Relaxed structures from a DFT study of the reaction SiH3CH3(g) → SiH2CH3* + H* (dissociative adsorption; SiH2CH3 goes to the C atom and H to the Si atom) at the two atoms of one dimer (bare Si and bare C) on clean Si(001)-2×1

They can include metastable forms and reference structures, such as a clean host or a free molecule. Learned potentials proposed many of the starting structures, and made any amorphous part.

A slab (C2H38Si112), relaxed in r2SCAN+rVV10 with the first 64 atoms held:
152
Lattice="15.3748 0 0 0 15.3748 0 0 0 27.5" pbc="T T F"
H 1.922 0.789 6
H 5.766 0.789 6
H 9.609 0.789 6
H 13.453 0.789 6
H 1.922 3.055 6
H 5.766 3.055 6
H 9.609 3.055 6
H 13.453 3.055 6
H 1.922 4.633 6
H 5.766 4.633 6
H 9.609 4.633 6
H 13.453 4.633 6
H 1.922 6.899 6
H 5.766 6.899 6
H 9.609 6.899 6
H 13.453 6.899 6
H 1.922 8.476 6
H 5.766 8.476 6
H 9.609 8.476 6
H 13.453 8.476 6
H 1.922 10.742 6
H 5.766 10.742 6
H 9.609 10.742 6
H 13.453 10.742 6
H 1.922 12.32 6
H 5.766 12.32 6
H 9.609 12.32 6
H 13.453 12.32 6
H 1.922 14.586 6
H 5.766 14.586 6
H 9.609 14.586 6
H 13.453 14.586 6
Si 1.922 1.922 6.968
Si 5.766 1.922 6.968
Si 9.609 1.922 6.968
Si 13.453 1.922 6.968
Si 1.922 5.766 6.968
Si 5.766 5.766 6.968
Si 9.609 5.766 6.968
Si 13.453 5.766 6.968
Si 1.922 9.609 6.968
Si 5.766 9.609 6.968
Si 9.609 9.609 6.968
Si 13.453 9.609 6.968
Si 1.922 13.453 6.968
Si 5.766 13.453 6.968
Si 9.609 13.453 6.968
Si 13.453 13.453 6.968
Si 0 1.922 8.327
Si 3.844 1.922 8.327
Si 7.687 1.922 8.327
Si 11.531 1.922 8.327
Si 0 5.766 8.327
Si 3.844 5.766 8.327
Si 7.687 5.766 8.327
Si 11.531 5.766 8.327
Si 0 9.609 8.327
Si 3.844 9.609 8.327
Si 7.687 9.609 8.327
Si 11.531 9.609 8.327
Si 0 13.453 8.327
Si 3.844 13.453 8.327
Si 7.687 13.453 8.327
Si 11.531 13.453 8.327
Si 3.907 0 9.685
Si 7.671 0 9.69
Si 11.587 0 9.687
Si 15.351 0 9.689
Si 3.863 3.847 9.692
Si 7.614 3.841 9.675
Si 11.559 3.839 9.673
Si 15.302 3.851 9.694
Si 3.916 7.688 9.683
Si 7.677 7.688 9.68
Si 11.6 7.688 9.672
Si 15.372 7.687 9.679
Si 3.862 11.528 9.693
Si 7.613 11.534 9.676
Si 11.555 11.534 9.676
Si 15.3 11.524 9.693
Si 1.95 0 10.94
Si 1.888 3.848 10.945
Si 9.584 3.793 10.894
Si 1.963 7.688 10.942
Si 9.65 7.688 10.926
Si 1.887 11.528 10.943
Si 9.579 11.576 10.901
Si 9.635 0.001 10.956
Si 5.794 0.001 11.148
Si 13.47 0.001 11.149
Si 5.805 7.688 11.144
Si 13.493 7.688 11.12
Si 5.742 3.852 11.158
Si 13.407 3.866 11.166
Si 5.741 11.523 11.159
Si 13.405 11.51 11.166
Si 9.607 5.706 12.179
Si 9.598 9.662 12.195
Si 1.918 1.922 12.269
Si 9.606 1.921 12.273
Si 1.924 5.77 12.276
Si 1.92 9.607 12.274
Si 1.918 13.452 12.268
Si 9.607 13.454 12.269
Si 5.77 1.925 12.561
Si 13.441 1.933 12.554
Si 5.792 5.781 12.572
Si 13.418 5.814 12.574
Si 5.79 9.593 12.575
Si 13.416 9.562 12.575
Si 13.441 13.444 12.554
Si 5.768 13.452 12.56
Si 3.733 1.816 13.805
Si 11.41 1.89 13.803
Si 0.098 2.034 13.8
Si 7.801 2.044 13.814
Si 0.095 5.672 13.804
Si 7.873 5.658 13.761
Si 3.748 5.879 13.814
Si 11.344 6.059 13.783
Si 11.343 9.314 13.789
Si 3.743 9.498 13.812
Si 0.092 9.705 13.805
Si 7.863 9.712 13.787
Si 0.098 13.341 13.8
Si 7.803 13.341 13.806
Si 11.409 13.49 13.8
Si 3.732 13.561 13.806
C 10.67 7.686 14.381
Si 0.972 0 14.535
Si 8.687 0.004 14.525
Si 2.853 3.85 14.536
Si 0.993 7.689 14.548
Si 8.854 7.68 14.494
Si 2.849 11.528 14.535
Si 10.547 3.971 14.588
Si 10.552 11.406 14.589
Si 10.904 0.001 15.22
Si 3.195 0.002 15.261
Si 0.626 3.85 15.254
Si 8.314 3.872 15.262
Si 3.217 7.689 15.279
Si 0.622 11.525 15.258
Si 8.322 11.52 15.258
H 6.329 6.529 16.366
H 8.442 7.654 16.358
H 6.063 9.531 16.706
Si 7.177 7.395 17.215
C 6.381 9.019 17.616
H 5.493 8.838 18.226
H 7.056 9.679 18.161
H 7.681 6.661 18.399

A slab (C2H38Si112), relaxed in r2SCAN+rVV10 with the first 64 atoms held:
152
Lattice="15.3748 0 0 0 15.3748 0 0 0 27.5" pbc="T T F"
H 1.922 0.789 6
H 5.766 0.789 6
H 9.609 0.789 6
H 13.453 0.789 6
H 1.922 3.055 6
H 5.766 3.055 6
H 9.609 3.055 6
H 13.453 3.055 6
H 1.922 4.633 6
H 5.766 4.633 6
H 9.609 4.633 6
H 13.453 4.633 6
H 1.922 6.899 6
H 5.766 6.899 6
H 9.609 6.899 6
H 13.453 6.899 6
H 1.922 8.476 6
H 5.766 8.476 6
H 9.609 8.476 6
H 13.453 8.476 6
H 1.922 10.742 6
H 5.766 10.742 6
H 9.609 10.742 6
H 13.453 10.742 6
H 1.922 12.32 6
H 5.766 12.32 6
H 9.609 12.32 6
H 13.453 12.32 6
H 1.922 14.586 6
H 5.766 14.586 6
H 9.609 14.586 6
H 13.453 14.586 6
Si 1.922 1.922 6.968
Si 5.766 1.922 6.968
Si 9.609 1.922 6.968
Si 13.453 1.922 6.968
Si 1.922 5.766 6.968
Si 5.766 5.766 6.968
Si 9.609 5.766 6.968
Si 13.453 5.766 6.968
Si 1.922 9.609 6.968
Si 5.766 9.609 6.968
Si 9.609 9.609 6.968
Si 13.453 9.609 6.968
Si 1.922 13.453 6.968
Si 5.766 13.453 6.968
Si 9.609 13.453 6.968
Si 13.453 13.453 6.968
Si 0 1.922 8.327
Si 3.844 1.922 8.327
Si 7.687 1.922 8.327
Si 11.531 1.922 8.327
Si 0 5.766 8.327
Si 3.844 5.766 8.327
Si 7.687 5.766 8.327
Si 11.531 5.766 8.327
Si 0 9.609 8.327
Si 3.844 9.609 8.327
Si 7.687 9.609 8.327
Si 11.531 9.609 8.327
Si 0 13.453 8.327
Si 3.844 13.453 8.327
Si 7.687 13.453 8.327
Si 11.531 13.453 8.327
Si 3.907 0 9.683
Si 7.671 0 9.688
Si 11.585 0 9.689
Si 15.349 0 9.69
Si 3.862 3.847 9.693
Si 7.613 3.842 9.675
Si 11.556 3.84 9.677
Si 15.3 3.85 9.693
Si 3.917 7.687 9.683
Si 7.679 7.688 9.681
Si 11.601 7.687 9.672
Si 15.373 7.687 9.679
Si 3.863 11.527 9.692
Si 7.614 11.533 9.675
Si 11.559 11.536 9.674
Si 15.302 11.524 9.693
Si 1.949 0 10.938
Si 1.887 3.848 10.944
Si 9.579 3.799 10.901
Si 1.964 7.687 10.943
Si 9.651 7.688 10.928
Si 1.888 11.526 10.944
Si 9.583 11.582 10.895
Si 9.633 0.001 10.959
Si 5.794 0 11.145
Si 5.805 7.687 11.143
Si 13.494 7.687 11.12
Si 13.468 0 11.152
Si 5.742 3.856 11.157
Si 13.407 3.861 11.167
Si 5.742 11.519 11.156
Si 13.408 11.513 11.166
Si 9.6 5.711 12.194
Si 9.606 9.67 12.184
Si 1.919 1.922 12.266
Si 9.602 1.922 12.273
Si 1.923 5.768 12.276
Si 1.925 9.606 12.276
Si 1.919 13.453 12.265
Si 9.601 13.453 12.273
Si 5.77 1.926 12.554
Si 13.44 1.929 12.561
Si 5.793 5.784 12.576
Si 13.42 5.81 12.571
Si 5.794 9.591 12.572
Si 13.421 9.564 12.57
Si 5.769 13.448 12.553
Si 13.44 13.444 12.56
Si 3.737 1.817 13.799
Si 11.403 1.888 13.806
Si 0.102 2.027 13.802
Si 7.796 2.042 13.81
Si 0.093 5.667 13.804
Si 7.866 5.665 13.786
Si 3.747 5.878 13.814
Si 11.35 6.057 13.784
Si 11.352 9.316 13.782
Si 3.749 9.496 13.815
Si 0.094 9.702 13.802
Si 7.872 9.711 13.767
Si 0.102 13.346 13.801
Si 7.794 13.33 13.81
Si 11.402 13.484 13.804
Si 3.737 13.559 13.798
C 10.689 7.688 14.375
Si 0.994 -0.001 14.535
Si 8.662 -0.001 14.529
Si 2.855 3.848 14.535
Si 0.988 7.684 14.543
Si 8.872 7.692 14.494
Si 2.859 11.527 14.535
Si 10.545 3.972 14.594
Si 10.547 11.399 14.594
Si 0.631 11.525 15.247
Si 10.878 15.373 15.212
Si 3.22 0 15.258
Si 0.628 3.846 15.253
Si 8.312 3.862 15.267
Si 3.208 7.687 15.275
Si 8.308 11.504 15.262
H 6.239 8.056 16.143
H 8.594 7.723 16.342
Si 7.272 7.728 17.152
H 7.129 6.331 17.621
H 7.605 9.973 18.095
C 7.43 8.979 18.509
H 6.505 9.003 19.09
H 8.25 8.728 19.182

A slab (C2H38Si112), relaxed in r2SCAN+rVV10 with the first 64 atoms held:
152
Lattice="15.3748 0 0 0 15.3748 0 0 0 27.5" pbc="T T F"
H 1.922 0.789 6
H 5.766 0.789 6
H 9.609 0.789 6
H 13.453 0.789 6
H 1.922 3.055 6
H 5.766 3.055 6
H 9.609 3.055 6
H 13.453 3.055 6
H 1.922 4.633 6
H 5.766 4.633 6
H 9.609 4.633 6
H 13.453 4.633 6
H 1.922 6.899 6
H 5.766 6.899 6
H 9.609 6.899 6
H 13.453 6.899 6
H 1.922 8.476 6
H 5.766 8.476 6
H 9.609 8.476 6
H 13.453 8.476 6
H 1.922 10.742 6
H 5.766 10.742 6
H 9.609 10.742 6
H 13.453 10.742 6
H 1.922 12.32 6
H 5.766 12.32 6
H 9.609 12.32 6
H 13.453 12.32 6
H 1.922 14.586 6
H 5.766 14.586 6
H 9.609 14.586 6
H 13.453 14.586 6
Si 1.922 1.922 6.968
Si 5.766 1.922 6.968
Si 9.609 1.922 6.968
Si 13.453 1.922 6.968
Si 1.922 5.766 6.968
Si 5.766 5.766 6.968
Si 9.609 5.766 6.968
Si 13.453 5.766 6.968
Si 1.922 9.609 6.968
Si 5.766 9.609 6.968
Si 9.609 9.609 6.968
Si 13.453 9.609 6.968
Si 1.922 13.453 6.968
Si 5.766 13.453 6.968
Si 9.609 13.453 6.968
Si 13.453 13.453 6.968
Si 0 1.922 8.327
Si 3.844 1.922 8.327
Si 7.687 1.922 8.327
Si 11.531 1.922 8.327
Si 0 5.766 8.327
Si 3.844 5.766 8.327
Si 7.687 5.766 8.327
Si 11.531 5.766 8.327
Si 0 9.609 8.327
Si 3.844 9.609 8.327
Si 7.687 9.609 8.327
Si 11.531 9.609 8.327
Si 0 13.453 8.327
Si 3.844 13.453 8.327
Si 7.687 13.453 8.327
Si 11.531 13.453 8.327
Si 3.908 0 9.684
Si 7.672 0 9.689
Si 11.585 0 9.689
Si 15.349 0 9.69
Si 3.862 3.847 9.692
Si 7.613 3.842 9.675
Si 11.559 3.839 9.675
Si 15.3 3.851 9.694
Si 3.916 7.687 9.683
Si 7.678 7.687 9.68
Si 11.6 7.687 9.672
Si 15.372 7.687 9.68
Si 3.862 11.528 9.692
Si 7.614 11.533 9.675
Si 11.559 11.536 9.674
Si 15.3 11.524 9.694
Si 1.949 0 10.938
Si 1.887 3.848 10.945
Si 9.583 3.795 10.896
Si 1.963 7.687 10.942
Si 9.65 7.688 10.927
Si 1.888 11.527 10.945
Si 9.583 11.581 10.894
Si 9.634 0 10.961
Si 5.795 0 11.146
Si 5.805 7.687 11.143
Si 13.492 7.687 11.121
Si 13.468 0 11.152
Si 5.741 3.854 11.156
Si 13.407 3.863 11.169
Si 5.741 11.52 11.155
Si 13.407 11.511 11.169
Si 9.603 5.708 12.185
Si 9.604 9.669 12.184
Si 1.919 1.921 12.267
Si 9.602 1.923 12.274
Si 1.923 5.769 12.276
Si 1.924 9.605 12.276
Si 1.919 13.454 12.266
Si 9.601 13.452 12.273
Si 5.771 1.926 12.555
Si 13.44 1.93 12.56
Si 5.792 5.782 12.572
Si 13.417 5.813 12.575
Si 5.792 9.593 12.571
Si 13.417 9.562 12.575
Si 5.771 13.448 12.555
Si 13.44 13.444 12.561
Si 3.737 1.817 13.799
Si 11.404 1.889 13.806
Si 0.102 2.027 13.802
Si 7.796 2.044 13.813
Si 0.094 5.67 13.805
Si 7.868 5.658 13.771
Si 3.748 5.879 13.814
Si 11.343 6.059 13.786
Si 11.343 9.316 13.787
Si 3.749 9.497 13.813
Si 0.094 9.701 13.805
Si 7.869 9.717 13.768
Si 0.102 13.346 13.802
Si 7.796 13.327 13.814
Si 11.404 13.485 13.805
Si 3.737 13.559 13.799
C 10.673 7.687 14.381
Si 0.994 -0.001 14.535
Si 8.662 -0.001 14.529
Si 2.856 3.849 14.535
Si 0.993 7.686 14.548
Si 8.855 7.688 14.484
Si 2.857 11.527 14.535
Si 10.543 3.972 14.592
Si 10.54 11.402 14.591
Si 10.878 -0.001 15.21
Si 0.63 11.525 15.249
Si 3.22 0 15.259
Si 0.629 3.848 15.252
Si 8.309 3.869 15.268
Si 3.217 7.688 15.278
Si 8.306 11.503 15.272
H 8.437 7.694 16.354
H 6.406 6.445 16.548
H 6.367 8.885 16.457
Si 7.039 7.695 17.025
C 7.274 7.768 18.863
H 7.835 6.904 19.219
H 7.806 8.675 19.151
H 6.3 7.771 19.357
